Relaxed structures from a DFT study of the aqueous equilibrium [ZnCl(H2O)5]⁺ ⇌ [ZnCl(OH)(H2O)2] + 2 H2O + H⁺

They can include metastable forms and fragments. Learned potentials proposed many of the starting structures.

A dissolved species (1 Cl, 8 H, 4 O and 1 Zn atoms, charge +1, singlet), relaxed in B3LYP-D4 in a continuum of water:
14
pbc="F F F"
Zn 0.506 -0.254 0.079
Cl 2.509 -1.244 -0.225
O -0.286 0.095 1.959
O -0.662 0.363 -1.525
O -0.707 -2.037 0.13
O 1.203 1.783 0.211
H -1.666 -1.889 0.08
H 0.507 2.46 0.156
H -1.108 -0.371 2.184
H -0.939 -0.34 -2.136
H -0.277 1.063 -2.079
H -0.507 -2.67 -0.58
H -0.418 1.02 2.225
H 1.844 2.023 -0.479

A dissolved species (1 Cl, 6 H, 3 O and 1 Zn atoms, charge +1, singlet), relaxed in B3LYP-D4 in a continuum of water:
11
pbc="F F F"
Zn 0.392 -0.583 -0.109
Cl 1.869 -2.151 -0.585
O 0.649 0.403 1.655
O -1.534 -1.17 0.169
O 0.195 0.879 -1.515
H -2.147 -0.487 0.493
H 0.197 1.261 1.731
H -0.247 1.694 -1.219
H -1.969 -1.573 -0.602
H 1.023 1.163 -1.938
H 1.571 0.564 1.919

A dissolved species (1 Cl, 8 H, 4 O and 1 Zn atoms, charge +1, singlet), relaxed in B3LYP-D4 in a continuum of water:
14
pbc="F F F"
Zn -0.094 -0.163 -0.528
Cl -0.278 -0.807 -2.682
O -1.735 0.603 0.482
O 1.721 -0.35 0.46
O 0.423 1.9 -0.911
O -0.608 -1.993 0.498
H 1.705 -0.83 1.305
H 1.075 2.015 -1.622
H -0.011 -2.733 0.295
H -1.77 1.569 0.579
H -1.906 0.238 1.366
H -1.495 -2.316 0.27
H 0.788 2.383 -0.15
H 2.185 0.485 0.637

A dissolved species (1 Cl, 8 H, 4 O and 1 Zn atoms, charge +1, singlet), relaxed in B3LYP-D4 in a continuum of water:
14
pbc="F F F"
Zn 0.183 -0.331 -0.505
Cl 1.137 -1.622 -2.089
O 1.063 -0.162 1.369
O -1.564 0.733 -0.828
O 1.172 1.516 -1.023
O -1.114 -1.838 0.331
H 0.553 -0.514 2.118
H 1.342 0.732 1.628
H -2.333 0.492 -0.286
H -1.5 1.702 -0.791
H 1.101 2.224 -0.361
H 2.124 1.419 -1.191
H -1.467 -1.64 1.215
H -0.696 -2.711 0.412

A dissolved species (1 Cl, 10 H, 5 O and 1 Zn atoms, charge +1, singlet), relaxed in B3LYP-D4 in a continuum of water:
17
pbc="F F F"
Zn 0.349 -0.111 0.156
Cl 2.458 -0.321 1.124
O -0.153 -2.209 -0.056
O 1.037 -0.216 -1.89
O -0.708 -0.163 2.045
O -1.6 0.2 -0.752
O 0.358 2.064 0.153
H 0.489 -2.696 -0.598
H -1.453 0.457 2.108
H 1.216 2.421 0.435
H -2.175 -0.579 -0.69
H 0.484 0.283 -2.513
H -2.117 0.93 -0.374
H -0.18 -2.681 0.792
H 1.939 0.12 -2.019
H -0.137 0.045 2.802
H 0.194 2.456 -0.721

A dissolved species (1 Cl, 10 H, 5 O and 1 Zn atoms, charge +1, singlet), relaxed in B3LYP-D4 in a continuum of water:
17
pbc="F F F"
Zn -0.016 0.04 0.474
Cl 0.352 -0.066 2.774
O 1.589 -1.36 0.004
O -1.53 -1.499 0.453
O -0.247 0.015 -1.687
O 1.315 1.726 0.192
O -1.643 1.467 0.46
H 1.305 -2.149 -0.486
H 1.993 -1.701 0.82
H -1.543 -2.037 -0.356
H -1.441 -2.133 1.183
H 0.582 -0.08 -2.184
H -0.664 0.818 -2.038
H 1.911 1.851 0.948
H 1.896 1.659 -0.584
H -2.442 1.148 0.01
H -1.416 2.302 0.018

A dissolved species (1 Cl, 10 H, 5 O and 1 Zn atoms, charge +1, singlet), relaxed in B3LYP-D4 in a continuum of water:
17
pbc="F F F"
Zn -0.425 -0.028 0.232
Cl -2.226 0.119 1.704
O -1.451 -0.911 -1.457
O 1.346 -0.106 -1.033
O 0.138 -2.038 0.781
O -0.816 1.9 -0.675
O 1.001 0.863 1.619
H -1.496 -0.322 -2.229
H -1.422 2.44 -0.142
H -0.122 -2.286 1.683
H 1.945 0.652 -0.932
H 0.595 1.036 2.484
H -0.029 2.454 -0.809
H 1.092 -2.209 0.73
H 1.774 0.306 1.808
H 1.137 -0.14 -1.98
H -1.042 -1.729 -1.783

A dissolved species (1 Cl, 6 H, 3 O and 1 Zn atoms, charge +1, singlet), relaxed in B3LYP-D4 in a continuum of water:
11
pbc="F F F"
Zn 0.397 -0.575 -0.099
Cl 1.88 -2.143 -0.558
O 0.647 0.409 1.666
O -1.53 -1.161 0.169
O 0.208 0.878 -1.516
H -2.171 -0.457 0.373
H 0.161 1.246 1.759
H -0.279 1.676 -1.246
H -1.922 -1.674 -0.558
H 1.043 1.194 -1.902
H 1.567 0.607 1.911

A dissolved species with 12 outer waters (1 Cl, 34 H, 17 O and 1 Zn atoms, charge +1, singlet), relaxed in B3LYP-D4 in a continuum of water:
53
pbc="F F F"
Zn 0.387 -0.706 0.172
Cl 2.688 -0.867 0.991
O 0.108 -2.869 0.155
O 0.971 -0.965 -1.855
O -0.34 -0.662 2.197
O -1.716 -0.461 -0.425
O 0.448 1.457 0.003
H 0.873 -3.277 -0.316
H -1.218 -0.218 2.26
H 1.384 1.768 0.028
H -2.102 -1.343 -0.635
H 0.238 -1.2 -2.487
H -2.236 -0.086 0.325
H 0.089 -3.224 1.079
H 1.447 -0.181 -2.24
H 0.281 -0.166 2.801
H 0.118 1.793 -0.871
O -2.676 0.713 1.853
H -3.514 0.745 2.337
H -2.28 1.618 1.886
O -1.053 -1.712 -3.499
H -1.52 -2.287 -2.855
H -1.572 -0.88 -3.486
O -1.064 2.907 1.753
H -0.505 2.427 1.09
H -1.364 3.714 1.307
O 1.549 0.543 3.66
H 2.196 0.336 2.959
H 1.417 1.523 3.632
O 2.208 1.253 -2.822
H 1.377 1.778 -2.831
H 2.669 1.563 -2.015
O 2.154 -3.453 -1.581
H 1.927 -2.522 -1.809
H 3.03 -3.402 -1.17
O 0.919 3.213 3.653
H 1.591 3.816 3.3
H 0.197 3.21 2.979
O 3.138 1.944 -0.236
H 3.701 2.605 0.195
H 3.314 1.092 0.219
O -0.271 2.453 -2.43
H -0.512 3.39 -2.47
H -1.078 1.942 -2.693
O -2.176 -3.012 -1.287
H -1.377 -3.201 -0.738
H -2.827 -3.7 -1.084
O -2.292 0.717 -2.837
H -2.205 0.365 -1.917
H -3.223 0.964 -2.946
O -0.092 -3.332 2.817
H -0.918 -3.754 3.098
H -0.288 -2.367 2.787

A dissolved species (1 Cl, 5 H, 3 O and 1 Zn atoms, singlet), relaxed in B3LYP-D4 in a continuum of water:
10
pbc="F F F"
Zn 0.186 -0.169 0.698
Cl -0.056 -2.168 1.693
O 1.08 -0.609 -1.157
O -1.713 0.396 0.017
O 0.921 1.464 1.322
H 1.685 1.303 1.894
H -1.728 1.199 -0.53
H 1.179 0.154 -1.751
H -2.181 -0.28 -0.502
H 0.628 -1.29 -1.684

A dissolved species (1 Cl, 7 H, 4 O and 1 Zn atoms, singlet), relaxed in B3LYP-D4 in a continuum of water:
13
pbc="F F F"
Zn 0.607 -0.025 -0.016
Cl 1.628 -2.035 0.337
O 0.198 0.299 2.185
O 0.545 -0.269 -2.244
O -1.508 -0.228 -0.142
O 1.274 1.76 -0.258
H -1.813 -0.781 -0.879
H 1.396 2.187 0.601
H -0.15 -0.492 2.627
H 0.267 -1.151 -2.54
H -0.063 0.347 -2.683
H -1.92 -0.603 0.655
H -0.461 0.991 2.356

A dissolved species (1 Cl, 3 H, 2 O and 1 Zn atoms, singlet), relaxed in B3LYP-D4 in a continuum of water:
7
pbc="F F F"
Zn 0.614 -0.054 -0.281
Cl 2.26 -1.399 0.247
O 0.09 1.401 -1.304
O -1.077 -0.642 0.722
H 0.829 1.748 -1.824
H -0.958 -1.092 1.576
H -1.757 0.039 0.864

A dissolved species (1 Cl, 7 H, 4 O and 1 Zn atoms, singlet), relaxed in B3LYP-D4 in a continuum of water:
13
pbc="F F F"
Zn 0.046 -0.187 -0.603
Cl -0.991 -1.917 -1.672
O 1.391 1.069 -1.154
O -0.752 0.037 1.358
O 1.546 -1.54 0.409
O -1.539 1.297 -1.169
H -0.1 -0.075 2.07
H 2.271 0.692 -1.018
H 2.074 -1.094 1.091
H -2.442 0.98 -1.006
H -1.169 0.9 1.518
H 1.14 -2.297 0.861
H -1.476 2.136 -0.685

A dissolved species with 12 outer waters (1 Cl, 29 H, 15 O and 1 Zn atoms, singlet), relaxed in B3LYP-D4 in a continuum of water:
46
pbc="F F F"
Zn 1.585 0.379 1.483
Cl 2.236 -1.444 2.699
O 1.981 -0.006 -0.473
O -0.432 0.555 1.636
O 2.248 2.137 1.954
H 3.204 2.153 2.108
H -0.774 1.391 1.22
H 1.967 0.817 -1.036
H -0.9 -0.208 1.193
H 1.328 -0.624 -0.91
O 0.72 -5.226 -0.041
H 0.449 -4.61 0.68
H 1.592 -5.554 0.223
O 1.308 3.78 0.179
H 1.587 4.695 0.332
H 1.752 3.208 0.891
O -1.514 -1.571 0.442
H -0.948 -1.591 -0.375
H -1.173 -2.304 1.002
O -2.567 1.607 -1.644
H -3.071 0.907 -1.164
H -2.064 2.079 -0.944
O 0.763 3.174 3.933
H 1.338 2.801 3.208
H 0.585 4.085 3.66
O 0.136 -1.493 -1.679
H -0.245 -0.919 -2.391
H 0.346 -2.378 -2.07
O 1.868 2.227 -1.973
H 1.064 2.156 -2.51
H 1.654 2.897 -1.276
O -1.207 2.856 0.455
H -0.334 3.318 0.344
H -1.755 3.445 0.995
O -3.884 -0.454 -0.32
H -3.099 -0.936 0.036
H -4.37 -0.149 0.461
O -0.126 -3.457 1.914
H 0.605 -2.877 2.22
H -0.484 -3.865 2.718
O 0.775 -4.011 -2.492
H 0.75 -4.479 -1.619
H 0.097 -4.446 -3.031
O -1.018 0.255 -3.412
H -1.557 0.803 -2.781
H -0.415 0.877 -3.845

A dissolved species with 12 outer waters (1 Cl, 31 H, 16 O and 1 Zn atoms, singlet), relaxed in B3LYP-D4 in a continuum of water:
49
pbc="F F F"
Zn 0.996 0.092 -0.489
Cl 3.189 -0.591 -0.905
O 1.362 -0.274 1.769
O 0.515 0.152 -2.588
O -0.507 -1.316 -0.167
O 0.43 1.927 -0.123
H -1.174 -1.422 -0.906
H 1.185 2.484 0.113
H 1.875 -1.115 1.868
H 0.495 -0.744 -3.001
H -0.387 0.511 -2.763
H -1.001 -1.102 0.665
H 0.488 -0.441 2.182
O 2.484 2.002 2.791
H 2.126 1.149 2.44
H 3.174 1.747 3.422
O -2.148 -1.662 -2.24
H -1.431 -2.017 -2.809
H -2.254 -0.732 -2.537
O -1.369 -0.508 2.248
H -2.028 -0.84 2.875
H -1.477 0.483 2.198
O 2.826 -2.596 1.675
H 2.107 -3.137 1.275
H 3.282 -2.214 0.903
O -3.196 3.628 0.635
H -2.566 3.083 1.175
H -4.011 3.105 0.595
O 0.286 3.24 3.852
H 1.12 2.798 3.55
H 0.115 2.88 4.735
O -2.083 1.033 -3.003
H -2.275 1.313 -3.911
H -1.95 1.874 -2.475
O -1.3 2.129 1.87
H -0.81 2.547 2.619
H -0.621 2.058 1.127
O -1.462 3.16 -1.541
H -0.712 2.732 -1.032
H -2.134 3.369 -0.855
O 2.156 -3.467 -2.044
H 2.595 -2.631 -1.788
H 1.653 -3.715 -1.234
O 0.713 -3.739 0.3
H 0.084 -4.437 0.538
H 0.18 -2.918 0.162
O 0.201 -2.401 -3.578
H 0.342 -2.602 -4.515
H 0.918 -2.877 -3.078

A dissolved species with 12 outer waters (1 Cl, 33 H, 17 O and 1 Zn atoms, singlet), relaxed in B3LYP-D4 in a continuum of water:
52
pbc="F F F"
Zn 1.523 -0.241 -0.063
Cl 1.445 -2.702 -0.151
O 2.054 -0.409 2.033
O 1.165 -0.045 -2.233
O -0.653 -0.202 0.167
O 1.556 1.806 0.07
H -0.962 -0.84 0.851
H 1.114 2.053 0.898
H 1.262 -0.404 2.624
H 0.527 -0.679 -2.635
H 0.743 0.835 -2.342
H -1.046 0.679 0.366
H 2.637 0.318 2.359
O 3.685 -0.286 -0.508
H 3.853 -0.502 -1.438
H 4.029 0.63 -0.377
O -2.838 -3.336 -0.291
H -2.147 -3.721 -0.892
H -3.539 -4.003 -0.222
O -4.198 1.257 -0.817
H -4.83 0.977 -0.138
H -3.761 0.424 -1.122
O -1.178 -2.38 1.741
H -1.859 -2.768 1.143
H -0.33 -2.688 1.36
O 4.047 2.293 0.267
H 3.025 2.224 0.161
H 4.335 3.1 -0.182
O -0.769 -1.694 -3.401
H -1.559 -1.362 -2.906
H -0.951 -1.533 -4.339
O -0.238 -0.308 3.552
H -0.771 -0.94 3.035
H -0.451 0.587 3.198
O -0.786 -4.068 -1.931
H -0.053 -3.758 -1.355
H -0.828 -3.361 -2.612
O -1.854 2.307 0.203
H -2.739 2.006 -0.115
H -1.325 2.508 -0.604
O -2.662 -0.889 -1.609
H -2.935 -1.743 -1.203
H -1.907 -0.61 -1.038
O 0.002 2.493 -1.84
H 0.281 3.315 -2.269
H 0.664 2.326 -1.072
O 3.833 1.535 2.876
H 3.416 2.236 3.399
H 4.011 1.945 1.995
O -0.404 2.263 2.521
H -1.019 2.365 1.758
H -0.618 2.989 3.125
